Relaxed structures from a DFT study of N2H4 adsorbed on Ir(211)

They can include metastable forms and reference structures, such as a clean host or a free molecule. Learned potentials proposed many of the starting structures, and made any amorphous part.

A slab (H4Ir72N2), relaxed in rev-vdW-DF2 with the first 36 atoms held:
78
Lattice="10.5678 0 0 -2.1136 10.3543 0 0 0 25" pbc="T T F"
Ir 9.511 0.863 6
Ir 7.397 2.589 6
Ir 5.284 4.314 6
Ir 3.17 6.04 6
Ir 1.057 7.766 6
Ir -1.057 9.492 6
Ir 3.523 0 6.788
Ir 1.409 1.726 6.788
Ir -0.705 3.451 6.788
Ir 7.75 5.177 6.788
Ir 5.636 6.903 6.788
Ir 3.523 8.629 6.788
Ir 5.988 0.863 7.575
Ir 3.875 2.589 7.575
Ir 1.761 4.314 7.575
Ir -0.352 6.04 7.575
Ir 8.102 7.766 7.575
Ir 5.988 9.492 7.575
Ir 0 0 8.363
Ir 8.454 1.726 8.363
Ir 6.341 3.451 8.363
Ir 4.227 5.177 8.363
Ir 2.114 6.903 8.363
Ir 0 8.629 8.363
Ir 2.466 0.863 9.151
Ir 0.352 2.589 9.151
Ir 8.806 4.314 9.151
Ir 6.693 6.04 9.151
Ir 4.579 7.766 9.151
Ir 2.466 9.492 9.151
Ir 7.045 0 9.938
Ir 4.932 1.726 9.938
Ir 2.818 3.451 9.938
Ir 0.705 5.177 9.938
Ir -1.409 6.903 9.938
Ir 7.045 8.629 9.938
Ir 9.495 0.844 10.719
Ir 7.383 2.571 10.72
Ir 5.267 4.296 10.721
Ir 3.157 6.017 10.719
Ir 1.043 7.747 10.717
Ir -1.079 9.475 10.714
Ir 1.387 1.704 11.456
Ir 9.843 3.428 11.458
Ir 7.73 5.151 11.456
Ir 5.618 6.877 11.458
Ir 3.502 8.603 11.459
Ir 1.388 10.328 11.46
Ir 5.994 0.872 12.255
Ir 3.878 2.601 12.257
Ir 1.746 4.334 12.28
Ir -0.35 6.043 12.254
Ir 8.121 7.758 12.273
Ir 5.997 9.498 12.256
Ir 2.117 6.906 13.138
Ir 0 8.634 13.112
Ir -0.001 0.006 13.152
Ir 8.453 1.73 13.157
Ir 6.342 3.454 13.157
Ir 4.231 5.179 13.15
Ir 2.458 0.848 13.78
Ir 0.341 2.567 13.773
Ir 8.788 4.293 13.779
Ir 6.688 6.03 13.774
Ir 4.566 7.755 13.78
Ir 2.458 9.483 13.787
Ir 4.87 1.657 14.503
Ir 2.767 3.363 14.502
Ir 0.701 5.101 14.537
Ir 9.084 6.889 14.547
Ir 6.97 8.565 14.503
Ir 4.875 10.28 14.502
H 0.427 7.98 15.869
N -0.213 7.26 16.257
N 0.59 6.047 16.47
H 1.502 6.276 16.889
H 0.064 5.43 17.099
H -0.625 7.603 17.136

A slab (H4Ir72N2), relaxed in rev-vdW-DF2 with the first 36 atoms held:
78
Lattice="10.5678 0 0 -2.1136 10.3543 0 0 0 25" pbc="T T F"
Ir 9.511 0.863 6
Ir 7.397 2.589 6
Ir 5.284 4.314 6
Ir 3.17 6.04 6
Ir 1.057 7.766 6
Ir -1.057 9.492 6
Ir 3.523 0 6.788
Ir 1.409 1.726 6.788
Ir -0.705 3.451 6.788
Ir 7.75 5.177 6.788
Ir 5.636 6.903 6.788
Ir 3.523 8.629 6.788
Ir 5.988 0.863 7.575
Ir 3.875 2.589 7.575
Ir 1.761 4.314 7.575
Ir -0.352 6.04 7.575
Ir 8.102 7.766 7.575
Ir 5.988 9.492 7.575
Ir 0 0 8.363
Ir 8.454 1.726 8.363
Ir 6.341 3.451 8.363
Ir 4.227 5.177 8.363
Ir 2.114 6.903 8.363
Ir 0 8.629 8.363
Ir 2.466 0.863 9.151
Ir 0.352 2.589 9.151
Ir 8.806 4.314 9.151
Ir 6.693 6.04 9.151
Ir 4.579 7.766 9.151
Ir 2.466 9.492 9.151
Ir 7.045 0 9.938
Ir 4.932 1.726 9.938
Ir 2.818 3.451 9.938
Ir 0.705 5.177 9.938
Ir -1.409 6.903 9.938
Ir 7.045 8.629 9.938
Ir 9.496 0.844 10.719
Ir 7.386 2.564 10.713
Ir 5.268 4.297 10.715
Ir 3.15 6.023 10.718
Ir 1.042 7.746 10.721
Ir -1.071 9.473 10.72
Ir 1.39 1.701 11.457
Ir 9.846 3.426 11.456
Ir 7.728 5.151 11.46
Ir 5.615 6.878 11.46
Ir 3.501 8.605 11.459
Ir 1.388 10.33 11.456
Ir 5.978 0.88 12.272
Ir 3.878 2.592 12.253
Ir 1.783 4.304 12.278
Ir -0.341 6.046 12.257
Ir 8.109 7.773 12.255
Ir 5.994 9.501 12.256
Ir 6.348 3.452 13.106
Ir 4.229 5.182 13.133
Ir 2.114 6.908 13.149
Ir 0.005 0 13.157
Ir 8.46 1.726 13.15
Ir 0.002 8.632 13.157
Ir 2.449 0.842 13.778
Ir 0.336 2.575 13.773
Ir 8.794 4.304 13.78
Ir 6.687 6.032 13.788
Ir 4.572 7.751 13.78
Ir 2.458 9.488 13.775
Ir 4.929 1.653 14.55
Ir 2.747 3.432 14.539
Ir 0.629 5.11 14.503
Ir 9.104 6.829 14.503
Ir 6.984 8.559 14.502
Ir 4.885 10.269 14.503
H 5.69 3.761 15.803
N 5.091 3.019 16.219
N 3.762 3.614 16.428
H 3.844 4.585 16.762
H 5.506 2.699 17.105
H 3.267 3.047 17.124

A slab (H4Ir72N2), relaxed in rev-vdW-DF2 with the first 36 atoms held:
78
Lattice="10.5678 0 0 -2.1136 10.3543 0 0 0 25" pbc="T T F"
Ir 9.511 0.863 6
Ir 7.397 2.589 6
Ir 5.284 4.314 6
Ir 3.17 6.04 6
Ir 1.057 7.766 6
Ir -1.057 9.492 6
Ir 3.523 0 6.788
Ir 1.409 1.726 6.788
Ir -0.705 3.451 6.788
Ir 7.75 5.177 6.788
Ir 5.636 6.903 6.788
Ir 3.523 8.629 6.788
Ir 5.988 0.863 7.575
Ir 3.875 2.589 7.575
Ir 1.761 4.314 7.575
Ir -0.352 6.04 7.575
Ir 8.102 7.766 7.575
Ir 5.988 9.492 7.575
Ir 0 0 8.363
Ir 8.454 1.726 8.363
Ir 6.341 3.451 8.363
Ir 4.227 5.177 8.363
Ir 2.114 6.903 8.363
Ir 0 8.629 8.363
Ir 2.466 0.863 9.151
Ir 0.352 2.589 9.151
Ir 8.806 4.314 9.151
Ir 6.693 6.04 9.151
Ir 4.579 7.766 9.151
Ir 2.466 9.492 9.151
Ir 7.045 0 9.938
Ir 4.932 1.726 9.938
Ir 2.818 3.451 9.938
Ir 0.705 5.177 9.938
Ir -1.409 6.903 9.938
Ir 7.045 8.629 9.938
Ir 9.497 0.845 10.721
Ir 7.382 2.571 10.721
Ir 5.271 4.296 10.718
Ir 3.157 6.017 10.719
Ir 1.037 7.748 10.719
Ir -1.072 9.475 10.718
Ir 1.389 1.701 11.457
Ir 9.841 3.424 11.456
Ir 7.73 5.153 11.457
Ir 5.617 6.876 11.457
Ir 3.498 8.598 11.457
Ir 1.387 10.33 11.457
Ir 5.997 0.866 12.254
Ir 3.88 2.596 12.253
Ir 1.758 4.325 12.263
Ir -0.341 6.039 12.262
Ir 8.108 7.773 12.252
Ir 5.989 9.5 12.254
Ir -0.002 0.002 13.146
Ir 6.343 3.45 13.146
Ir 2.113 6.902 13.118
Ir 8.453 1.724 13.153
Ir 4.228 5.174 13.161
Ir -0.003 8.629 13.161
Ir 2.453 0.841 13.777
Ir 0.341 2.585 13.782
Ir 8.805 4.302 13.782
Ir 6.674 6.022 13.777
Ir 4.567 7.756 13.78
Ir 2.458 9.477 13.78
Ir 4.868 1.65 14.497
Ir 2.771 3.356 14.493
Ir 9.074 6.838 14.493
Ir 6.984 8.551 14.497
Ir 4.871 10.28 14.505
Ir 0.672 5.137 14.553
N 1.37 6.011 16.34
H 1.187 7.023 16.308
H 2.392 5.906 16.392
H -0.202 5.614 17.489
H 0.981 4.492 17.564
N 0.816 5.505 17.584

A slab (H4Ir72N2), relaxed in rev-vdW-DF2 with the first 36 atoms held:
78
Lattice="10.5678 0 0 -2.1136 10.3543 0 0 0 25" pbc="T T F"
Ir 9.511 0.863 6
Ir 7.397 2.589 6
Ir 5.284 4.314 6
Ir 3.17 6.04 6
Ir 1.057 7.766 6
Ir -1.057 9.492 6
Ir 3.523 0 6.788
Ir 1.409 1.726 6.788
Ir -0.705 3.451 6.788
Ir 7.75 5.177 6.788
Ir 5.636 6.903 6.788
Ir 3.523 8.629 6.788
Ir 5.988 0.863 7.575
Ir 3.875 2.589 7.575
Ir 1.761 4.314 7.575
Ir -0.352 6.04 7.575
Ir 8.102 7.766 7.575
Ir 5.988 9.492 7.575
Ir 0 0 8.363
Ir 8.454 1.726 8.363
Ir 6.341 3.451 8.363
Ir 4.227 5.177 8.363
Ir 2.114 6.903 8.363
Ir 0 8.629 8.363
Ir 2.466 0.863 9.151
Ir 0.352 2.589 9.151
Ir 8.806 4.314 9.151
Ir 6.693 6.04 9.151
Ir 4.579 7.766 9.151
Ir 2.466 9.492 9.151
Ir 7.045 0 9.938
Ir 4.932 1.726 9.938
Ir 2.818 3.451 9.938
Ir 0.705 5.177 9.938
Ir -1.409 6.903 9.938
Ir 7.045 8.629 9.938
Ir 9.498 0.84 10.718
Ir 7.378 2.571 10.718
Ir 5.267 4.298 10.716
Ir 3.156 6.022 10.72
Ir 1.042 7.749 10.72
Ir -1.07 9.473 10.718
Ir 1.389 1.7 11.456
Ir 9.839 3.421 11.457
Ir 7.727 5.152 11.457
Ir 5.616 6.878 11.457
Ir 3.501 8.601 11.456
Ir 1.39 10.33 11.458
Ir 6.003 0.861 12.268
Ir 3.882 2.596 12.253
Ir 1.763 4.323 12.255
Ir -0.343 6.044 12.253
Ir 8.106 7.774 12.253
Ir 5.985 9.503 12.264
Ir 8.455 1.724 13.116
Ir 4.226 5.18 13.146
Ir 0.003 8.628 13.147
Ir 6.338 3.452 13.151
Ir 2.112 6.901 13.153
Ir -2.112 10.353 13.16
Ir 2.445 0.846 13.776
Ir 0.34 2.579 13.781
Ir 8.8 4.301 13.78
Ir 6.68 6.017 13.777
Ir 4.568 7.759 13.782
Ir 2.467 9.478 13.78
Ir 4.843 1.658 14.497
Ir 2.758 3.375 14.498
Ir 0.644 5.103 14.504
Ir 9.095 6.829 14.496
Ir 6.998 8.533 14.492
Ir 4.895 10.313 14.559
H 7.683 2.729 16.098
H 8.779 0.784 16.293
N 7.754 0.759 16.382
H 6.321 2.105 16.741
N 7.351 2.082 16.832
H 7.545 0.11 17.148

A slab (H4Ir72N2), relaxed in rev-vdW-DF2 with the first 36 atoms held:
78
Lattice="10.5678 0 0 -2.1136 10.3543 0 0 0 25" pbc="T T F"
Ir 9.511 0.863 6
Ir 7.397 2.589 6
Ir 5.284 4.314 6
Ir 3.17 6.04 6
Ir 1.057 7.766 6
Ir -1.057 9.492 6
Ir 3.523 0 6.788
Ir 1.409 1.726 6.788
Ir -0.705 3.451 6.788
Ir 7.75 5.177 6.788
Ir 5.636 6.903 6.788
Ir 3.523 8.629 6.788
Ir 5.988 0.863 7.575
Ir 3.875 2.589 7.575
Ir 1.761 4.314 7.575
Ir -0.352 6.04 7.575
Ir 8.102 7.766 7.575
Ir 5.988 9.492 7.575
Ir 0 0 8.363
Ir 8.454 1.726 8.363
Ir 6.341 3.451 8.363
Ir 4.227 5.177 8.363
Ir 2.114 6.903 8.363
Ir 0 8.629 8.363
Ir 2.466 0.863 9.151
Ir 0.352 2.589 9.151
Ir 8.806 4.314 9.151
Ir 6.693 6.04 9.151
Ir 4.579 7.766 9.151
Ir 2.466 9.492 9.151
Ir 7.045 0 9.938
Ir 4.932 1.726 9.938
Ir 2.818 3.451 9.938
Ir 0.705 5.177 9.938
Ir -1.409 6.903 9.938
Ir 7.045 8.629 9.938
Ir 9.497 0.844 10.721
Ir 7.383 2.572 10.721
Ir 5.271 4.296 10.718
Ir 3.157 6.017 10.718
Ir 1.037 7.748 10.718
Ir -1.073 9.475 10.716
Ir 1.389 1.701 11.457
Ir 9.841 3.424 11.456
Ir 7.73 5.153 11.458
Ir 5.616 6.877 11.456
Ir 3.498 8.598 11.457
Ir 1.387 10.33 11.457
Ir 5.997 0.867 12.253
Ir 3.879 2.597 12.253
Ir 1.758 4.325 12.264
Ir -0.338 6.038 12.268
Ir 8.109 7.773 12.253
Ir 5.99 9.5 12.255
Ir -0.001 0.003 13.146
Ir 6.344 3.45 13.147
Ir 2.114 6.902 13.115
Ir 8.452 1.724 13.153
Ir 4.229 5.176 13.16
Ir -0.003 8.63 13.15
Ir 2.453 0.84 13.777
Ir 0.341 2.582 13.782
Ir 8.808 4.301 13.78
Ir 6.672 6.023 13.776
Ir 4.567 7.756 13.781
Ir 2.459 9.478 13.78
Ir 4.868 1.651 14.496
Ir 2.771 3.356 14.492
Ir 9.07 6.835 14.497
Ir 6.985 8.552 14.498
Ir 4.871 10.28 14.504
Ir 0.668 5.136 14.559
H 1.305 7.918 16.095
H 2.446 5.998 16.266
N 1.423 5.95 16.372
H -0.034 7.263 16.753
N 0.997 7.262 16.831
H 1.241 5.294 17.14
